Relaxed crystal structures

Pr4O4Se3 (Amm2), relaxed in HSE06:
{"group": "Amm2", "cell": {"a": 8.539, "b": 4.045, "c": 13.085}, "sites": [["Pr", "4c", 0.2365, 0, 0.343], ["Pr", "2a", 0, 0, 0.6601], ["Pr", "2b", 0.5, 0, 0.6772], ["O", "4c", 0.2439, 0, 0.7473], ["O", "2a", 0, 0, 0.2477], ["O", "2b", 0.5, 0, 0.2745], ["Se", "4c", 0.3568, 0, 1.0146], ["Se", "2a", 0, 0, -0.0284]]}

PrOS (Cmce), relaxed in HSE06:
{"group": "Cmce", "cell": {"a": 13.095, "b": 5.89, "c": 5.883}, "sites": [["Pr", "8d", 0.1616, 0, 0], ["O", "8e", 0.25, 0.2447, 0.25], ["S", "8f", 0, 0.3747, 0.1257]]}

Pr2SnO2S3 (Pnma), relaxed in HSE06:
{"group": "Pnma", "cell": {"a": 5.844, "b": 19.176, "c": 5.806}, "sites": [["Pr", "8d", 0.2521, 0.0621, -0.0016], ["O", "8d", -0.0005, 0.0004, 0.2486], ["Sn", "4c", 0.6531, 0.25, 0.9315], ["S", "8d", 0.756, 0.134, 0.0123], ["S", "4c", 0.2405, 0.25, 0.9828]]}

La2Pr2O4Se3 (Amm2), relaxed in HSE06:
{"group": "Amm2", "cell": {"a": 8.554, "b": 4.07, "c": 13.15}, "sites": [["La", "4c", 0.2371, 0, 0.3435], ["Pr", "2a", 0, 0, 0.6609], ["Pr", "2b", 0.5, 0, 0.6771], ["O", "4c", 0.2438, 0, 0.7485], ["O", "2a", 0, 0, 0.2484], ["O", "2b", 0.5, 0, 0.2742], ["Se", "4c", 0.3568, 0, 0.018], ["Se", "2a", 0, 0, 0.9747]]}

Pr2Sm2O4Se3 (Amm2), relaxed in HSE06:
{"group": "Amm2", "cell": {"a": 8.448, "b": 3.991, "c": 12.946}, "sites": [["Sm", "4c", 0.236, 0, 0.3425], ["Pr", "2a", 0, 0, 0.6602], ["Pr", "2b", 0.5, 0, 0.6785], ["O", "4c", 0.2436, 0, 0.7509], ["O", "2a", 0, 0, 0.2513], ["O", "2b", 0.5, 0, 0.2789], ["Se", "4c", 0.3552, 0, 0.0135], ["Se", "2a", 0, 0, 0.9707]]}

Pr4O4S3 (Amm2), relaxed in HSE06:
{"group": "Amm2", "cell": {"a": 8.436, "b": 3.978, "c": 12.748}, "sites": [["Pr", "4c", 0.2349, 0, 0.346], ["Pr", "2a", 0, 0, 0.6536], ["Pr", "2b", 0.5, 0, 0.6717], ["O", "4c", 0.2438, 0, 0.7439], ["O", "2a", 0, 0, 0.2468], ["O", "2b", 0.5, 0, 0.2742], ["S", "4c", 0.3736, 0, 0.0089], ["S", "2a", 0, 0, 0.9707]]}

Pr2Y2O4S3 (Amm2), relaxed in r2SCAN:
{"group": "Amm2", "cell": {"a": 8.348, "b": 3.874, "c": 12.378}, "sites": [["Pr", "4c", 0.2357, 0, 0.347], ["Y", "2a", 0, 0, 0.6576], ["Y", "2b", 0.5, 0, 0.6742], ["O", "4c", 0.245, 0, 0.7366], ["O", "2a", 0, 0, 0.2429], ["O", "2b", 0.5, 0, 0.2704], ["S", "4c", 0.372, 0, 0.0143], ["S", "2a", 0, 0, 0.9764]]}

Pr6O6S5 (Amm2), relaxed in HSE06:
{"group": "Amm2", "cell": {"a": 12.973, "b": 3.973, "c": 12.732}, "sites": [["Pr", "4c", 0.1527, 0, 0.346], ["Pr", "2b", 0.5, 0, 0.3525], ["Pr", "2a", 0, 0, 0.6533], ["Pr", "4c", 0.3292, 0, 0.6758], ["O", "4c", 0.1603, 0, 0.7441], ["O", "2b", 0.5, 0, 0.7525], ["O", "2a", 0, 0, 0.2463], ["O", "4c", 0.3287, 0, 0.2767], ["S", "4c", 0.2299, 0, 0.0119], ["S", "4c", 0.3927, 0, 0.0094], ["S", "2a", 0, 0, 0.9696]]}

Pr2Ti2O5S2 (I4/mmm), relaxed in HSE06:
{"group": "I4/mmm", "cell": {"a": 3.85, "c": 23.353}, "sites": [["Pr", "4e", 0, 0, 0.3352], ["Ti", "4e", 0, 0, 0.0763], ["S", "4e", 0, 0, 0.2029], ["O", "8g", 0, 0.5, 0.0948], ["O", "2a", 0, 0, 0]]}
